Relaxed surfaces of SrAl4O7 (C2/c)

Miller indices refer to the conventional cell with roughly a = 13.0 Å, b = 9.0 Å, c = 5.5 Å, beta = 106.5°. A slab's termination, or an adsorbate's site, needn't be the most stable one. Unless it was free, the lattice is the bulk crystal's, which may come from another functional.

A (100) slab (16 Al, 28 O and 4 Sr atoms), relaxed in r2SCAN+rVV10:
48
Lattice="5.5359 0 0 0 9.0064 0 0 0 27.906" pbc="T T F"
O 3.22 4.672 8.161
Sr 4.264 6.873 8.453
O 5.019 2.225 9.06
O 3.152 8.953 9.077
Al 4.262 3.706 9.239
O 0.242 8.487 9.268
Al 1.931 4.872 9.426
Al 4.595 0.703 9.693
O 2.223 6.529 9.784
O 0.105 4.847 9.85
Al 1.82 8.222 9.889
O 2.824 3.625 10.332
O 4.434 0.612 11.527
O 1.696 8.731 11.592
Al 0.089 5.308 11.716
Al 2.844 3.683 12.07
O 5.091 6.91 12.116
O 1.612 4.867 12.442
Al 0.086 8.548 12.36
Al 2.917 0.604 12.517
O 4.437 4.26 12.474
O 2.436 2.217 12.854
O 0.359 0.271 13.928
Sr 3.294 6.24 13.881
Sr 0.323 2.766 14.025
O 3.257 8.736 13.978
O 1.18 6.789 15.052
O 4.715 4.747 15.432
Al 0.699 8.402 15.389
Al 3.53 0.458 15.546
O 2.004 4.14 15.464
O 4.061 2.096 15.789
Al 0.772 5.324 15.836
Al 3.527 3.698 16.19
O 1.92 0.275 16.314
O 4.718 8.395 16.379
O 0.792 5.382 17.574
Al 1.797 0.784 18.017
O 1.393 2.477 18.122
O 3.511 4.16 18.055
Al 4.557 8.303 18.213
Al 1.685 4.134 18.48
O 3.374 0.519 18.637
Al 4.89 5.301 18.667
O 0.464 0.054 18.829
O 4.133 6.781 18.846
Sr 4.888 2.133 19.453
O 0.396 4.335 19.745

A (100) slab (16 Al, 28 O and 4 Sr atoms), relaxed in r2SCAN+rVV10 with the first 20 atoms held:
48
Lattice="5.5359 0 0 0 9.0064 0 0 0 26.4218" pbc="T T F"
O 4.427 0.506 11.574
O 1.659 8.501 11.574
Al 2.826 3.719 11.848
Al 0.058 5.287 11.848
Al 2.837 0.537 12.433
O 2.289 2.168 12.392
O 5.057 6.838 12.392
Al 0.069 8.469 12.433
O 4.398 4.157 12.469
O 1.63 4.85 12.469
O 0.424 0.232 13.953
Sr 0.424 2.795 13.953
Sr 3.192 6.211 13.953
O 3.192 8.774 13.953
O 1.986 4.157 15.437
O 4.754 4.85 15.437
Al 3.547 0.537 15.472
O 4.096 2.168 15.514
O 1.328 6.838 15.514
Al 0.779 8.469 15.472
O 0.936 4.271 7.911
O 3.704 4.736 7.911
Sr 1.866 2.094 8.446
Sr 4.634 6.913 8.446
Al 4.994 4.055 8.879
Al 2.226 4.952 8.879
O 3.214 0.147 9.158
O 5.04 2.355 9.213
O 2.272 6.651 9.213
O 0.446 8.859 9.158
Al 4.674 0.817 9.842
Al 1.906 8.189 9.842
O 2.613 3.732 10.099
O 5.38 5.274 10.099
Al 3.569 3.682 15.978
Al 0.802 5.324 15.978
O 1.939 0.542 16.264
O 4.707 8.465 16.264
O 3.404 4.054 17.773
O 0.636 4.952 17.773
Al 1.856 0.61 18.139
Al 4.624 8.397 18.139
Al 1.744 3.658 18.151
Al 4.512 5.348 18.151
O 3.517 0.626 18.521
O 1.15 2.191 18.51
O 3.917 6.816 18.51
O 0.749 8.381 18.521

A (111) slab (24 Al, 42 O and 6 Sr atoms), relaxed in r2SCAN+rVV10 with the first 26 atoms held:
72
Lattice="7.915 0 0 3.8595 9.842 0 0 0 28.4119" pbc="T T F"
Sr 7.044 4.707 11.963
Sr 5.733 0.538 12.446
Al 0.982 1.372 12.705
O 4.979 2.959 12.708
O 2.662 4.555 12.83
Al 10.222 6.31 12.897
O 8.503 6.481 13.102
O 6.117 8.028 13.131
O 0.122 0.002 13.395
O 3.393 7.069 13.996
Al 7.659 7.715 13.991
Al 4.582 8.324 14.009
O 1.558 2.263 14.07
O 8.428 9.214 14.342
Al 5.404 3.153 14.403
Al 2.328 3.762 14.421
O 6.594 4.409 14.416
O 6.005 1.633 15.017
O 3.869 3.45 15.281
O 9.399 4.997 15.31
Al 7.68 5.167 15.515
O 7.325 6.923 15.582
Al 5.145 0.264 15.707
O 5.008 8.519 15.704
Sr 8.309 1.097 15.965
Sr 2.942 6.771 16.449
Sr 4.773 9.065 8.419
O 4.755 6.415 8.764
O 9.322 8.198 8.873
O 3.11 0.348 8.99
O 0.694 1.504 9.204
Al 5.975 5.319 9.428
O 6.524 3.696 9.532
Al 8.563 9.655 9.463
O 5.888 0.934 10.004
Al 2.291 1.611 9.954
Al 7.167 2.138 9.991
O 7.402 6.188 10.034
Al 8.771 7.232 10.221
O 3.046 3.079 10.372
Al 4.052 6.734 10.377
O 4.87 8.25 10.68
O 4.822 5.276 11.058
O 10.318 6.755 11.095
O 8.019 8.7 11.059
Al 6.283 8.822 11.525
O 2.221 0.739 11.599
O 7.717 2.248 11.714
Al 3.858 3.841 11.658
O 10.185 9.23 16.698
O 3.906 0.896 16.813
Al 6.129 7.637 16.754
Al 3.704 2.655 16.887
O 7.584 4.723 17.317
O 1.967 2.778 17.352
O 5.165 6.202 17.354
O 5.116 3.227 17.732
Al 5.935 4.744 18.035
O 6.94 8.398 18.04
Al 9.13 4.246 18.191
O 8.154 0.701 18.408
O 2.585 5.29 18.378
Al 10.735 9.339 18.421
Al 3.836 0.025 18.458
Al 1.424 1.822 18.949
O 3.462 7.782 18.88
Al 4.012 6.159 18.984
O 5.433 0.131 19.208
O 3.017 1.288 19.422
O 8.579 3.28 19.538
O 5.231 5.063 19.648
Sr 5.213 2.413 19.993

A (31-1) slab (24 Al, 42 O and 6 Sr atoms), relaxed in r2SCAN+rVV10:
72
Lattice="8.5601 0 0 -2.3272 10.3124 0 0 0 27.0614" pbc="T T F"
O 5.319 4.256 8.503
O 3.429 9.506 8.481
O -0.781 6.685 8.871
Al 6.521 5.404 9.04
O 7.726 1.522 9.424
Al 4.773 10.193 9.364
O 6.351 9.41 9.564
Al 4.417 3.626 9.782
O 5.481 6.678 9.782
Al -1.706 7.804 9.856
Al 2.502 8.98 9.856
Sr 1.653 0.959 10.071
O 7.437 4.43 10.147
O 4.07 1.985 10.166
O 2.66 7.313 10.311
Sr 0.879 5.719 10.539
O 0.865 9.345 10.544
Al 7.644 2.796 10.571
O 3.649 4.751 10.841
Al 4.084 6.471 10.777
O 3.68 10.006 10.881
Al 5.133 1.162 11.312
O 0.618 2.815 11.443
O -1.121 7.684 11.616
O 6.348 2.417 11.742
Al 0.203 8.848 12.114
O 4.66 6.978 12.344
O 4.394 0.559 12.734
O 1.354 5.185 12.944
Al 6.298 7.117 12.939
O -0.55 10.296 12.948
Al 1.062 3.47 13.002
O 1.105 7.988 13.299
Al 6.917 2.189 13.424
O 7.464 0.57 13.529
O 2.508 2.71 13.532
Sr 3.534 8.93 13.465
Al 3.055 1.092 13.638
Sr 4.11 4.663 13.597
O 6.539 5.605 13.762
O -0.366 3.297 14.114
Al 1.346 6.476 14.123
O 6.29 8.408 14.118
Al -1.978 10.124 14.06
O 5.577 2.721 14.327
O 2.984 6.615 14.718
Al 7.441 4.746 14.948
O 3.623 0.864 15.319
O 0.206 5.909 15.445
O 0.793 0.466 15.618
Al 4.838 2.118 15.749
O 3.964 3.587 16.181
O 3.995 8.843 16.221
Al 3.56 7.122 16.284
Al 2.327 0.485 16.49
O 6.779 4.248 16.517
Sr 6.765 7.874 16.522
O 4.984 6.28 16.751
O 5.902 1.295 16.896
O 0.208 9.163 16.914
Sr -0.241 2.322 16.99
Al 5.142 4.613 17.206
Al 0.79 5.79 17.205
O 2.163 6.915 17.279
Al 3.227 9.967 17.279
O 1.293 4.183 17.497
O 2.246 1.759 17.637
Al 2.871 3.4 17.697
Al 1.123 8.189 18.022
O -0.135 6.908 18.19
O 4.215 4.087 18.58
O 2.325 9.338 18.558

A (001) slab (16 Al, 28 O and 4 Sr atoms), relaxed in r2SCAN+rVV10 with the first 20 atoms held:
48
Lattice="7.915 0 0 -2.7909 7.4066 0 0 0 25.5529" pbc="T T F"
O 1.47 1.823 11.013
Al 0.982 5.749 11.214
Al 5.119 1.282 11.366
O 4.275 2.8 11.447
Sr 5.733 4.908 11.447
Al 2.556 3.055 11.528
Al 0.28 0.759 11.68
O 1.558 7.237 11.881
O 6.66 1.483 12.259
O 0.122 4.97 12.535
O -1.91 7.218 13.018
O 2.258 3.299 13.294
O 4.569 4.951 13.672
Al 0.723 4.023 13.873
Al 6.362 1.727 14.025
O 4.643 1.982 14.106
Sr 0.394 7.28 14.106
Al 3.799 3.5 14.187
Al 5.145 6.439 14.339
O -0.467 2.959 14.54
O 6.911 1.313 7.932
O 1.229 3.72 8.198
O 3.44 5.785 8.317
O 3.79 2.803 8.382
Sr 1.531 1.274 8.619
Al 5.488 2.282 8.598
Al 2.844 4.26 8.748
Al -0.121 4.402 8.955
Al 3.781 7.311 8.984
O 6.307 3.674 9.273
O 5.249 0.886 9.684
O -0.096 5.868 9.838
O 5.011 7.18 10.268
O 2.251 4.535 10.584
O 6.667 0.247 14.969
O 1.116 5.009 15.285
O -1.692 6.32 15.715
O 3.669 3.896 15.868
O 2.611 1.108 16.28
Al 1.124 0.38 16.598
Al 2.346 4.878 16.569
Al 6.074 0.522 16.805
Sr -0.528 3.508 16.934
Al 3.43 2.5 16.955
O 5.127 1.979 17.171
O 2.687 6.404 17.236
O -0.227 1.062 17.355
O 2.007 3.469 17.621
